Relaxed structures from a DFT study of these cases:
- an O vacancy with added N near the interface of amorphous Al2O3 on bixbyite In2O3(001)
- an O vacancy near the interface of amorphous Al2O3 on bixbyite In2O3(001)

They can include metastable forms and reference structures, such as a clean host or a free molecule. Learned potentials proposed many of the starting structures, and made any amorphous part.

A periodic cell (Al44In48NO137, charge +4, net moment 1 μB), relaxed in r2SCAN:
230
Lattice="10.1571 0 0 0 10.1571 0 0 0 26.5713" pbc="T T T"
O 6.705 4.123 0.058
O 2.136 4.559 0.17
O 3.911 9.354 0.315
In 2.655 7.717 0.939
In 0.19 4.964 0.964
In 7.965 2.713 1.139
In 0.232 9.789 1.05
In 2.757 2.767 1.16
In 5.309 5.403 1.158
In 7.626 7.718 1.163
In 5.284 0.499 1.266
O 9.335 1.221 2.067
O 1.227 6.406 2.108
O 6.332 9.072 2.146
O 4.265 3.979 2.192
O 4.011 6.761 2.321
O 1.74 9.128 2.417
O 3.689 1.295 2.546
O 8.833 4.15 2.463
O 6.769 6.289 2.496
O 9.1 8.637 2.467
O 6.544 1.716 2.582
O 1.43 3.613 2.591
In 7.853 0.104 3.3
In 2.694 5.212 3.265
In 10.031 2.677 3.623
In 0.516 7.734 3.624
In 5.527 7.715 3.65
In 4.954 2.635 3.723
In 2.688 0.129 3.975
In 7.822 5.205 4.003
O 8.771 1.258 4.838
O 1.373 1.695 4.788
O 6.475 3.646 4.798
O 9.142 6.79 4.776
O 4.047 8.701 4.817
O 6.822 9.177 4.849
O 3.687 4.114 4.868
O 1.769 6.33 4.859
O 9.242 4.009 5.237
O 6.357 6.419 5.227
O 1.292 9.092 5.224
O 4.127 1.311 5.293
In 0.153 0.489 6.154
In 2.702 2.71 6.159
In 7.813 2.674 6.175
In 5.252 4.862 6.164
In 0.188 5.569 6.168
In 2.695 7.755 6.195
In 7.808 7.765 6.155
In 5.278 9.95 6.191
O 6.379 1.33 7.194
O 1.3 4.056 7.191
O 4.125 6.388 7.156
O 9.224 9.118 7.177
O 1.696 1.303 7.505
O 6.823 4.106 7.526
O 8.779 6.352 7.534
O 9.116 1.718 7.638
O 1.391 6.816 7.644
O 6.476 8.719 7.613
O 4.038 3.649 7.661
O 3.732 9.153 7.729
In 7.793 0.148 8.397
In 2.71 5.235 8.407
In 4.995 7.637 8.623
In 0.493 2.733 8.692
In 5.609 2.703 8.686
In 10.004 7.783 8.699
In 2.582 0.21 8.989
In 7.813 5.204 9.027
O 3.95 1.662 9.844
O 6.488 6.761 9.847
O 9.141 3.665 9.861
O 1.456 8.774 9.893
O 8.77 9.177 9.946
O 6.805 1.288 9.974
O 1.742 4.157 9.98
O 3.682 6.467 9.959
O 1.227 1.381 10.309
O 6.371 4.017 10.306
O 9.293 6.411 10.278
N 4.785 8.943 10.902
In 2.616 2.709 11.328
In 7.853 2.729 11.281
In 0.147 4.859 11.3
In 5.267 5.572 11.301
In 7.884 7.639 11.256
In 2.574 7.7 11.349
In 0.138 10.011 11.305
In 5.186 1.016 11.357
O 5.719 8.906 11.756
O 4.162 3.977 12.179
O 9.24 1.404 12.397
O 1.169 6.423 12.386
O 8.73 4.162 12.649
O 6.758 6.459 12.639
O 9.022 8.795 12.631
O 1.677 9.184 12.641
O 6.522 1.769 12.721
O 3.976 6.817 12.71
O 3.619 1.345 12.837
O 1.341 3.663 12.75
In 2.669 5.247 13.439
In 7.809 0.202 13.521
In 0.389 7.743 13.885
In 4.89 2.765 13.97
In 9.988 2.804 13.98
In 5.325 7.612 14.131
In 7.846 5.33 14.194
In 2.485 0.115 14.309
O 6.917 8.908 14.687
O 3.79 4.286 14.845
O 8.875 7.014 14.887
O 4.097 9.08 15.023
O 1.03 1.507 15.113
O 6.685 3.578 15.094
O 5.783 1.242 15.199
O 8.649 1.156 15.24
O 6.064 6.093 15.307
O 2.114 6.37 15.25
O 9.312 4.212 15.376
O 1.019 9.049 15.379
Al 7.215 2.022 15.83
Al 7.937 8.132 15.913
Al 4.711 0.199 16.106
Al 10.109 0.227 16.137
O 3.296 1.236 16.25
Al 6.03 4.699 16.343
Al 3.069 4.937 16.346
O 1.579 3.937 16.442
Al 1.87 2.157 16.791
Al 0.01 4.783 16.808
Al 1.706 7.254 16.769
O 9.067 9.099 16.9
O 4.606 4.069 17.163
O 0.123 6.516 17.246
O 6.992 7.63 17.302
O 7.485 4.87 17.407
O 5.611 9.963 17.523
O 0.582 1.132 17.567
O 7.272 2.115 17.568
O 2.979 6.193 17.636
O 1.409 8.564 17.962
Al 9.8 8.163 18.343
O 9.764 3.965 18.413
Al 7.468 6.334 18.38
O 2.387 2.846 18.523
Al 8 3.468 18.503
Al 5.838 8.402 18.509
Al 4.117 3.231 18.637
Al 6.479 0.866 18.723
O 4.134 8.197 18.927
O 5.968 6.538 19.245
Al 0.698 0.746 19.317
Al 2.537 8.773 19.297
O 4.954 1.814 19.369
Al 3.712 6.415 19.351
O 8.758 6.989 19.426
Al 1.073 3.606 19.517
O 6.804 9.433 19.573
O 9.705 9.544 19.611
O 6.857 3.959 19.724
O 4.178 4.603 19.724
O 2.394 0.297 19.765
O 7.674 1.497 19.997
O 2.129 7.268 20.115
O 0.252 2.203 20.253
Al 5.871 5.322 20.617
O 1.803 4.738 20.661
Al 8.2 9.893 20.658
Al 3.907 1.012 20.777
Al 6.484 2.595 20.929
O 4.354 6.386 21.187
Al 8.466 6.83 21.245
O 3.067 2.435 21.533
Al 3.602 4.221 21.514
Al 1.501 6.329 21.466
O 5.542 1.221 21.715
Al 9.309 2.317 21.7
O 5.412 3.951 21.798
O 7.187 5.769 21.753
O 7.869 8.429 21.79
O 3.7 9.502 21.756
O 9.119 0.571 22.044
O 9.95 6.16 21.967
O 7.777 3.038 22.074
Al 3.966 7.756 22.198
O 0.206 3.404 22.655
O 2.33 7.309 22.747
Al 1.897 2.8 22.949
O 1.453 0.931 22.969
Al 6.836 4.236 23.093
O 2.819 4.465 23.097
Al 2.903 10.138 23.196
Al 6.973 8.341 23.344
Al 10.12 0.047 23.406
Al 9.88 4.989 23.404
Al 5.705 1.169 23.456
O 5.225 7.84 23.486
O 0.064 8.534 23.944
O 6.898 10.041 23.998
O 4.094 0.881 24.124
O 6.179 2.713 24.125
O 8.318 4.711 24.138
O 5.913 5.353 24.26
O 0.862 5.817 24.512
O 7.869 7.333 24.456
Al 1.716 7.607 24.483
O 2.525 9.239 24.614
O 1.763 2.985 24.722
O 9.487 1.03 24.803
Al 4.915 6.689 24.875
Al 2.478 4.779 24.956
O 3.186 6.685 25.279
Al 7.903 0.392 25.389
Al 7.43 5.702 25.37
Al 9.392 7.765 25.389
Al 0.508 2.158 25.599
O 4.303 4.4 25.607
Al 3.24 0.37 25.739
Al 5.532 3.022 25.722
O 6.03 6.815 26.314
O 0.877 8.011 26.295
O 8.571 9.168 26.323
O 6.877 1.354 26.422
O 4.277 1.883 26.469
O 8.802 6.325 26.539
O 1.619 1.056 26.557
O 9.68 3.214 26.552

A periodic cell (Al44In48NO137, charge +2, net moment 1 μB), relaxed in r2SCAN:
230
Lattice="10.1571 0 0 0 10.1571 0 0 0 26.5713" pbc="T T T"
O 6.698 4.125 0.059
O 2.125 4.545 0.161
O 3.906 9.356 0.323
In 0.192 4.956 0.997
In 2.645 7.727 0.969
In 0.227 9.795 1.07
In 7.96 2.715 1.159
In 2.761 2.774 1.182
In 5.316 5.412 1.18
In 7.634 7.72 1.18
In 5.275 0.506 1.289
O 9.333 1.228 2.072
O 1.227 6.415 2.122
O 6.337 9.078 2.145
O 4.267 3.984 2.198
O 4.014 6.765 2.324
O 1.74 9.14 2.424
O 8.826 4.157 2.471
O 6.776 6.295 2.501
O 9.106 8.643 2.474
O 3.684 1.307 2.554
O 6.539 1.723 2.59
O 1.421 3.631 2.595
In 7.854 0.111 3.33
In 2.698 5.224 3.303
In 10.032 2.688 3.658
In 0.523 7.746 3.664
In 5.538 7.727 3.677
In 4.957 2.654 3.759
In 2.694 0.139 4.006
In 7.826 5.217 4.036
O 8.78 1.273 4.845
O 1.383 1.71 4.8
O 6.478 3.668 4.81
O 9.139 6.804 4.79
O 4.046 8.709 4.804
O 3.697 4.133 4.882
O 1.778 6.353 4.873
O 6.823 9.178 4.854
O 9.25 4.026 5.244
O 6.363 6.427 5.229
O 1.302 9.105 5.232
O 4.13 1.318 5.291
In 0.166 0.498 6.193
In 2.714 2.72 6.197
In 7.81 2.691 6.205
In 5.255 4.905 6.23
In 0.196 5.586 6.208
In 2.724 7.769 6.249
In 7.799 7.768 6.209
In 5.271 9.95 6.228
O 6.376 1.349 7.178
O 1.311 4.066 7.197
O 4.158 6.453 7.22
O 9.233 9.117 7.181
O 1.709 1.313 7.526
O 6.833 4.112 7.537
O 8.79 6.352 7.545
O 9.131 1.73 7.633
O 6.465 8.733 7.626
O 4.056 3.665 7.654
O 1.388 6.821 7.654
O 3.704 9.206 7.679
In 7.79 0.157 8.402
In 2.731 5.247 8.444
In 0.502 2.739 8.728
In 5.605 2.699 8.733
In 4.962 7.774 8.82
In 10.018 7.785 8.755
In 2.62 0.232 9.037
In 7.821 5.209 9.059
O 6.493 6.705 9.812
O 6.82 1.287 9.946
O 3.965 1.714 9.853
O 9.14 3.671 9.873
O 1.475 8.784 9.898
O 8.779 9.195 9.931
O 1.725 4.131 9.981
O 3.666 6.352 9.992
O 1.229 1.379 10.328
O 6.378 4.005 10.31
O 9.256 6.443 10.313
N 4.644 8.922 10.762
In 7.742 7.72 11.234
In 5.172 0.728 11.31
In 2.651 2.694 11.336
In 7.825 2.711 11.276
In 0.159 4.897 11.306
In 5.267 5.554 11.29
In 0.136 9.995 11.297
In 2.775 7.829 11.371
O 5.824 8.796 11.846
O 4.161 3.97 12.184
O 9.226 1.39 12.386
O 1.231 6.45 12.354
O 6.808 6.354 12.616
O 8.997 8.792 12.617
O 6.463 1.721 12.653
O 8.76 4.121 12.652
O 4.007 6.747 12.746
O 1.636 9.198 12.673
O 3.6 1.333 12.85
O 1.355 3.656 12.759
In 2.689 5.239 13.422
In 7.76 0.197 13.469
In 0.374 7.748 13.802
In 4.903 2.75 13.884
In 9.996 2.773 13.954
In 5.415 7.676 13.958
In 7.87 5.317 14.169
In 2.514 0.094 14.29
O 6.942 8.934 14.712
O 3.847 4.295 14.852
O 8.905 7.002 14.881
O 4.128 9.077 14.999
O 1.037 1.449 15.11
O 6.694 3.586 15.064
O 8.653 1.144 15.219
O 5.786 1.265 15.196
O 6.106 6.164 15.28
O 2.096 6.308 15.255
O 9.329 4.185 15.382
O 1.071 8.941 15.431
Al 7.229 2.033 15.806
Al 7.937 8.103 15.894
Al 4.727 0.196 16.078
Al 10.12 0.195 16.119
O 3.306 1.214 16.294
Al 5.984 4.732 16.252
Al 3.06 4.976 16.314
O 1.602 3.92 16.452
Al 1.677 7.344 16.672
Al 1.877 2.137 16.779
Al 0.045 4.801 16.777
O 9.07 9.082 16.889
O 4.611 4.104 17.168
O 0.131 6.534 17.245
O 6.996 7.652 17.314
O 7.441 4.885 17.371
O 5.613 9.981 17.519
O 0.576 1.12 17.558
O 7.293 2.113 17.56
O 2.983 6.243 17.61
O 1.394 8.577 17.98
Al 9.794 8.138 18.325
Al 7.987 3.513 18.441
O 9.759 3.986 18.392
Al 7.435 6.332 18.359
O 2.386 2.827 18.534
Al 5.832 8.425 18.485
Al 4.113 3.236 18.609
Al 6.492 0.873 18.709
O 4.14 8.221 18.943
O 5.935 6.527 19.233
Al 0.689 0.728 19.298
Al 3.731 6.422 19.308
Al 2.531 8.767 19.292
O 4.966 1.831 19.378
O 8.732 6.97 19.419
Al 1.06 3.599 19.49
O 6.794 9.432 19.572
O 9.692 9.528 19.612
O 6.871 3.955 19.713
O 4.166 4.597 19.717
O 2.386 0.289 19.777
O 7.669 1.474 20.02
O 2.14 7.262 20.117
O 0.24 2.192 20.233
Al 5.859 5.31 20.602
O 1.783 4.724 20.654
Al 8.191 9.882 20.651
Al 3.897 1.012 20.767
Al 6.469 2.585 20.91
O 4.348 6.372 21.189
Al 8.453 6.82 21.229
O 3.058 2.429 21.535
Al 3.587 4.221 21.495
Al 1.497 6.321 21.453
O 5.527 1.217 21.719
Al 9.283 2.305 21.666
O 7.174 5.759 21.746
O 5.401 3.943 21.787
O 7.858 8.418 21.79
O 3.697 9.498 21.764
O 9.114 0.563 22.045
O 9.941 6.157 21.958
O 7.757 3.028 22.071
Al 3.955 7.747 22.188
O 0.184 3.393 22.635
O 2.317 7.306 22.743
Al 1.878 2.797 22.932
O 1.45 0.924 22.973
Al 6.825 4.233 23.081
O 2.802 4.463 23.084
Al 2.902 10.135 23.2
Al 6.966 8.335 23.344
Al 10.113 0.049 23.407
Al 9.87 4.981 23.391
Al 5.699 1.168 23.456
O 5.217 7.832 23.483
O 0.058 8.537 23.949
O 6.892 10.038 24.001
O 4.092 0.877 24.132
O 6.17 2.711 24.128
O 8.309 4.71 24.131
O 5.91 5.347 24.254
O 0.85 5.812 24.502
O 7.864 7.332 24.457
Al 1.712 7.603 24.484
O 2.524 9.234 24.618
O 1.742 2.986 24.706
O 9.48 1.031 24.806
Al 2.466 4.774 24.947
Al 4.907 6.675 24.872
O 3.178 6.671 25.263
Al 7.897 0.392 25.396
Al 7.423 5.698 25.371
Al 9.389 7.762 25.395
Al 0.501 2.162 25.605
O 4.29 4.389 25.594
Al 3.236 0.369 25.747
Al 5.526 3.022 25.726
O 6.021 6.807 26.309
O 0.878 8.005 26.295
O 8.569 9.167 26.324
O 6.875 1.357 26.426
O 4.273 1.883 26.475
O 8.796 6.325 26.541
O 1.615 1.058 26.555
O 9.671 3.217 26.556

A periodic cell (Al44In48NO137, charge +3, net moment 2 μB), relaxed in r2SCAN:
230
Lattice="10.1571 0 0 0 10.1571 0 0 0 26.5713" pbc="T T T"
O 6.703 4.126 0.06
O 2.132 4.552 0.167
O 3.909 9.356 0.319
In 0.192 4.961 0.984
In 2.651 7.722 0.955
In 0.231 9.793 1.061
In 7.964 2.715 1.151
In 2.761 2.772 1.174
In 5.313 5.407 1.169
In 7.631 7.719 1.172
In 5.28 0.502 1.279
O 9.336 1.226 2.071
O 1.23 6.411 2.118
O 6.336 9.075 2.144
O 4.268 3.983 2.2
O 4.014 6.762 2.322
O 1.742 9.135 2.42
O 8.831 4.153 2.47
O 6.774 6.291 2.499
O 9.105 8.64 2.471
O 3.688 1.302 2.551
O 6.543 1.72 2.587
O 1.427 3.623 2.597
In 7.855 0.107 3.314
In 2.7 5.218 3.289
In 10.034 2.682 3.644
In 0.522 7.74 3.645
In 4.958 2.645 3.744
In 5.536 7.718 3.663
In 2.693 0.133 3.99
In 7.824 5.208 4.023
O 8.777 1.264 4.843
O 1.381 1.702 4.797
O 6.477 3.655 4.81
O 9.144 6.793 4.782
O 4.048 8.703 4.802
O 6.825 9.174 4.848
O 3.696 4.125 4.885
O 1.778 6.341 4.868
O 9.248 4.015 5.244
O 6.361 6.418 5.23
O 1.3 9.097 5.226
O 4.131 1.315 5.291
In 0.163 0.491 6.173
In 2.712 2.713 6.183
In 7.813 2.679 6.193
In 5.257 4.88 6.209
In 0.197 5.575 6.188
In 2.715 7.761 6.222
In 7.808 7.763 6.18
In 5.276 9.946 6.204
O 6.377 1.336 7.19
O 1.311 4.06 7.198
O 4.148 6.419 7.203
O 9.235 9.113 7.177
O 1.704 1.307 7.519
O 6.828 4.096 7.539
O 8.789 6.345 7.538
O 9.126 1.722 7.638
O 1.394 6.816 7.65
O 6.479 8.724 7.609
O 4.048 3.645 7.677
O 3.71 9.182 7.676
In 7.792 0.15 8.394
In 2.724 5.242 8.433
In 0.502 2.733 8.712
In 5.608 2.685 8.724
In 4.988 7.717 8.723
In 10.012 7.777 8.725
In 2.598 0.203 9.006
In 7.824 5.194 9.042
O 6.497 6.696 9.817
O 3.973 1.632 9.875
O 9.144 3.661 9.874
O 1.456 8.776 9.897
O 8.777 9.189 9.93
O 6.806 1.268 9.971
O 1.739 4.133 9.983
O 3.664 6.401 9.994
O 1.234 1.376 10.318
O 6.373 3.995 10.318
O 9.271 6.429 10.299
N 4.688 8.837 10.708
In 7.793 7.696 11.218
In 2.641 2.69 11.333
In 7.834 2.713 11.282
In 0.156 4.882 11.301
In 5.266 5.559 11.29
In 0.131 10.007 11.295
In 5.184 0.814 11.361
In 2.677 7.789 11.366
O 5.732 8.858 11.647
O 4.161 3.972 12.184
O 9.24 1.405 12.397
O 1.206 6.445 12.365
O 8.739 4.148 12.649
O 6.765 6.442 12.629
O 8.998 8.797 12.614
O 6.495 1.725 12.695
O 3.994 6.794 12.731
O 1.639 9.201 12.668
O 3.621 1.32 12.842
O 1.35 3.659 12.752
In 2.681 5.247 13.423
In 7.805 0.204 13.509
In 0.373 7.75 13.832
In 4.899 2.758 13.923
In 9.996 2.798 13.97
In 5.365 7.639 14.06
In 7.854 5.333 14.174
In 2.499 0.1 14.309
O 6.925 8.924 14.697
O 3.812 4.285 14.844
O 8.885 7.017 14.879
O 4.114 9.077 15.018
O 1.029 1.467 15.11
O 6.691 3.584 15.076
O 8.652 1.151 15.241
O 5.779 1.26 15.206
O 2.11 6.335 15.249
O 6.084 6.125 15.295
O 9.321 4.209 15.375
O 1.056 8.971 15.423
Al 7.22 2.03 15.822
Al 7.936 8.123 15.905
Al 4.718 0.2 16.098
Al 10.12 0.207 16.136
O 3.294 1.22 16.273
Al 6.01 4.714 16.301
Al 3.058 4.966 16.322
O 1.587 3.928 16.443
Al 1.685 7.322 16.702
Al 1.873 2.151 16.79
Al 0.029 4.8 16.791
O 9.067 9.093 16.897
O 4.605 4.091 17.162
O 0.126 6.534 17.239
O 6.992 7.643 17.307
O 7.463 4.88 17.39
O 5.611 9.973 17.526
O 0.579 1.129 17.565
O 7.281 2.119 17.567
O 2.974 6.229 17.617
O 1.399 8.578 17.976
Al 9.798 8.151 18.338
O 9.762 3.982 18.401
Al 7.453 6.337 18.37
O 2.386 2.841 18.528
Al 7.994 3.495 18.474
Al 5.834 8.413 18.503
Al 4.115 3.239 18.622
Al 6.484 0.872 18.72
O 4.135 8.211 18.937
O 5.955 6.54 19.241
Al 0.692 0.739 19.311
Al 3.709 6.422 19.326
Al 2.532 8.774 19.298
O 4.958 1.828 19.373
O 8.746 6.981 19.423
Al 1.065 3.606 19.504
O 6.798 9.435 19.576
O 9.696 9.54 19.613
O 6.863 3.962 19.719
O 4.17 4.606 19.717
O 2.389 0.298 19.773
O 7.669 1.488 20.011
O 2.128 7.269 20.117
O 0.244 2.202 20.242
Al 5.863 5.322 20.609
O 1.792 4.736 20.657
Al 8.194 9.891 20.657
Al 3.901 1.017 20.773
Al 6.475 2.595 20.92
O 4.347 6.383 21.186
Al 8.459 6.828 21.239
O 3.061 2.437 21.533
Al 3.593 4.226 21.504
Al 1.498 6.328 21.462
O 5.533 1.223 21.717
Al 9.295 2.315 21.685
O 5.404 3.952 21.791
O 7.178 5.768 21.75
O 7.864 8.426 21.791
O 3.698 9.503 21.76
O 9.117 0.571 22.046
O 9.944 6.161 21.964
O 7.766 3.038 22.073
Al 3.961 7.754 22.194
O 0.195 3.401 22.646
O 2.324 7.311 22.746
Al 1.888 2.802 22.941
O 1.452 0.93 22.971
Al 6.829 4.239 23.088
O 2.81 4.468 23.091
Al 2.903 10.138 23.199
Al 6.97 8.341 23.345
Al 10.117 0.051 23.408
Al 9.875 4.988 23.4
Al 5.702 1.171 23.457
O 5.222 7.839 23.484
O 0.061 8.539 23.948
O 6.895 10.042 24
O 4.093 0.881 24.128
O 6.174 2.715 24.126
O 8.313 4.713 24.135
O 5.911 5.352 24.259
O 0.856 5.817 24.508
O 7.867 7.335 24.458
Al 1.715 7.607 24.486
O 2.525 9.238 24.617
O 1.753 2.988 24.714
O 9.484 1.034 24.805
Al 4.912 6.686 24.875
Al 2.474 4.778 24.953
O 3.183 6.679 25.272
Al 7.901 0.395 25.393
Al 7.426 5.701 25.372
Al 9.391 7.765 25.392
Al 0.506 2.163 25.604
O 4.298 4.394 25.603
Al 3.239 0.371 25.744
Al 5.532 3.021 25.726
O 6.027 6.813 26.313
O 0.878 8.009 26.295
O 8.571 9.17 26.324
O 6.876 1.36 26.423
O 4.276 1.883 26.474
O 8.8 6.327 26.541
O 1.618 1.059 26.556
O 9.677 3.218 26.556

A periodic cell (Al44In48NO137, charge +1, net moment 2 μB), relaxed in r2SCAN:
230
Lattice="10.1571 0 0 0 10.1571 0 0 0 26.5713" pbc="T T T"
O 6.49 4.039 0.122
O 1.968 4.535 0.262
O 3.88 9.486 0.344
In 2.684 7.779 0.933
In 0.217 9.84 1.048
In 7.88 2.706 1.101
In 0.087 4.979 1.057
In 7.598 7.765 1.126
In 5.295 0.585 1.235
In 2.707 2.8 1.221
In 5.345 5.444 1.245
O 9.319 1.25 2.084
O 1.203 6.446 2.133
O 6.307 9.105 2.128
O 4.202 4.048 2.23
O 4.007 6.808 2.336
O 1.723 9.178 2.408
O 3.666 1.349 2.544
O 8.747 4.145 2.47
O 6.792 6.349 2.519
O 9.075 8.668 2.458
O 6.508 1.752 2.617
O 1.381 3.642 2.677
In 7.828 0.13 3.299
In 2.657 5.257 3.3
In 0.485 7.773 3.63
In 4.92 2.684 3.747
In 9.978 2.684 3.657
In 5.519 7.768 3.658
In 2.664 0.164 3.978
In 7.794 5.231 4.041
O 1.346 1.711 4.821
O 6.444 3.683 4.82
O 9.115 6.816 4.788
O 4.011 8.732 4.782
O 6.798 9.202 4.841
O 8.738 1.277 4.856
O 3.661 4.15 4.911
O 1.736 6.363 4.878
O 6.322 6.445 5.236
O 1.255 9.117 5.208
O 4.098 1.344 5.281
O 9.21 4.037 5.252
In 0.139 0.505 6.191
In 2.681 2.721 6.201
In 7.78 2.7 6.211
In 5.228 4.893 6.225
In 0.16 5.593 6.201
In 2.666 7.784 6.207
In 7.774 7.788 6.179
In 5.242 9.978 6.189
O 6.343 1.36 7.185
O 1.271 4.065 7.203
O 4.098 6.429 7.192
O 9.195 9.127 7.176
O 8.738 6.365 7.544
O 1.695 1.304 7.555
O 9.108 1.736 7.637
O 6.796 4.121 7.552
O 6.434 8.754 7.593
O 3.646 9.207 7.585
O 4.017 3.651 7.7
O 1.346 6.828 7.651
In 7.763 0.171 8.399
In 2.679 5.25 8.431
In 0.486 2.727 8.741
In 4.931 7.747 8.682
In 9.95 7.786 8.747
In 5.58 2.692 8.76
In 2.603 0.178 9.046
In 7.778 5.239 9.075
O 6.436 6.794 9.831
O 4.003 1.608 9.923
O 9.117 3.675 9.865
O 1.361 8.775 9.887
O 8.736 9.213 9.935
O 6.797 1.291 9.953
O 1.73 4.13 9.987
O 3.625 6.427 9.973
O 1.233 1.372 10.339
O 6.353 4.052 10.299
O 9.209 6.443 10.325
N 4.228 9.032 10.376
In 7.79 2.728 11.282
In 0.131 4.879 11.304
In 5.245 5.599 11.287
In 7.732 7.78 11.274
In 0.102 10.012 11.318
In 5.227 0.608 11.386
In 2.66 2.666 11.355
In 2.619 7.796 11.358
O 4.124 4.019 12.156
O 6.243 9.135 12.207
O 9.165 1.38 12.38
O 1.207 6.433 12.357
O 8.738 4.133 12.638
O 6.783 6.383 12.608
O 9.065 8.774 12.645
O 6.427 1.835 12.658
O 1.335 3.646 12.744
O 4.008 6.854 12.693
O 1.644 9.202 12.674
O 3.619 1.306 12.844
In 2.705 5.255 13.394
In 7.672 0.137 13.455
In 0.372 7.744 13.833
In 4.906 2.74 13.898
In 9.975 2.736 13.937
In 5.479 7.722 13.962
In 7.848 5.31 14.16
In 2.544 0.068 14.304
O 3.782 4.232 14.813
O 8.89 6.986 14.876
O 6.963 8.943 14.867
O 4.144 9.038 15
O 1.046 1.42 15.082
O 6.697 3.567 15.096
O 8.665 1.125 15.204
O 5.799 1.221 15.197
O 2.129 6.299 15.241
O 9.319 4.173 15.337
O 6.076 6.126 15.255
O 1.09 8.918 15.448
Al 7.238 1.999 15.799
Al 7.987 8.08 15.962
Al 4.767 0.13 16.097
Al 10.127 0.18 16.108
O 3.333 1.169 16.243
Al 6.032 4.737 16.288
Al 3.044 4.925 16.294
O 1.581 3.874 16.408
Al 1.908 2.099 16.735
Al 0.035 4.774 16.733
Al 1.672 7.295 16.685
O 9.121 9.069 16.93
O 4.619 4.088 17.118
O 0.102 6.508 17.194
O 7.471 4.87 17.4
O 7.049 7.591 17.356
O 0.626 1.083 17.537
O 7.29 2.06 17.557
O 2.845 6.119 17.64
O 5.574 9.888 17.581
O 1.459 8.505 18.024
O 9.761 3.933 18.324
Al 7.999 3.458 18.433
Al 7.592 6.317 18.411
Al 9.861 8.142 18.373
O 2.445 2.785 18.462
Al 4.167 3.201 18.569
Al 5.848 8.289 18.586
Al 6.503 0.809 18.721
O 4.134 7.996 18.976
Al 0.755 0.71 19.282
O 5.003 1.806 19.372
Al 1.094 3.593 19.365
Al 3.359 6.223 19.403
O 6.205 6.592 19.401
Al 2.594 8.719 19.359
O 8.901 6.955 19.452
O 6.815 9.403 19.602
O 9.738 9.54 19.612
O 6.923 3.913 19.723
O 4.284 4.567 19.66
O 2.455 0.273 19.763
O 7.714 1.451 20.026
O 0.304 2.197 20.177
O 1.881 4.879 20.268
O 2.1 7.325 20.3
Al 5.943 5.32 20.604
Al 8.233 9.839 20.663
Al 3.937 1.017 20.774
Al 6.498 2.571 20.921
O 4.292 6.271 21.215
Al 8.572 6.789 21.261
Al 3.696 4.247 21.429
O 3.107 2.483 21.511
Al 9.28 2.276 21.579
Al 1.664 6.172 21.645
O 5.545 1.228 21.731
O 7.312 5.683 21.738
O 5.453 3.949 21.794
O 7.902 8.377 21.8
O 3.744 9.503 21.77
O 9.172 0.544 22.017
O 10.055 6.122 22.007
O 7.77 2.956 22.103
Al 3.997 7.728 22.196
O 0.162 3.397 22.515
O 2.51 4.684 22.71
Al 1.842 2.863 22.822
O 1.497 0.98 22.941
O 2.406 7.361 22.863
Al 6.944 4.243 23.085
Al 2.94 0.004 23.2
Al 6.95 8.3 23.343
Al 0.011 0.083 23.397
Al 9.96 4.963 23.407
Al 5.739 1.194 23.477
O 5.226 7.748 23.491
O 0.117 8.578 23.951
O 6.909 10.028 23.978
O 4.116 0.931 24.12
O 6.175 2.737 24.163
O 8.437 4.674 24.173
O 6.128 5.399 24.17
O 7.956 7.38 24.436
Al 1.762 7.717 24.537
O 1.679 3.152 24.605
O 0.86 5.883 24.566
O 2.5 9.364 24.658
O 9.502 1.063 24.78
Al 4.839 6.376 24.886
Al 2.339 4.877 25.14
O 4.121 4.603 25.315
Al 7.496 5.8 25.261
Al 7.934 0.362 25.37
O 3.144 6.829 25.448
Al 9.456 7.779 25.389
Al 0.479 2.259 25.569
Al 5.28 3.286 25.57
Al 3.238 0.486 25.745
O 6.029 6.751 26.289
O 0.883 8.085 26.326
O 8.617 9.156 26.303
O 4.232 2.022 26.431
O 1.603 1.181 26.53
O 6.955 1.181 26.517
O 8.798 6.347 26.543
O 9.603 3.236 26.553
